Relaxed crystal structures

Ca7In3O2 (Cmmm), relaxed in r2SCAN:
{"group": "Cmmm", "cell": {"a": 4.796, "b": 23.884, "c": 4.941}, "sites": [["Ca", "2a", 0, 0, 0], ["Ca", "4i", 0, 0.2002, 0], ["Ca", "4i", 0, 0.4002, 0], ["Ca", "4j", 0, 0.1, 0.5], ["In", "2c", 0.5, 0, 0.5], ["In", "4j", 0, 0.2931, 0.5], ["O", "4i", 0, 0.1027, 0]]}
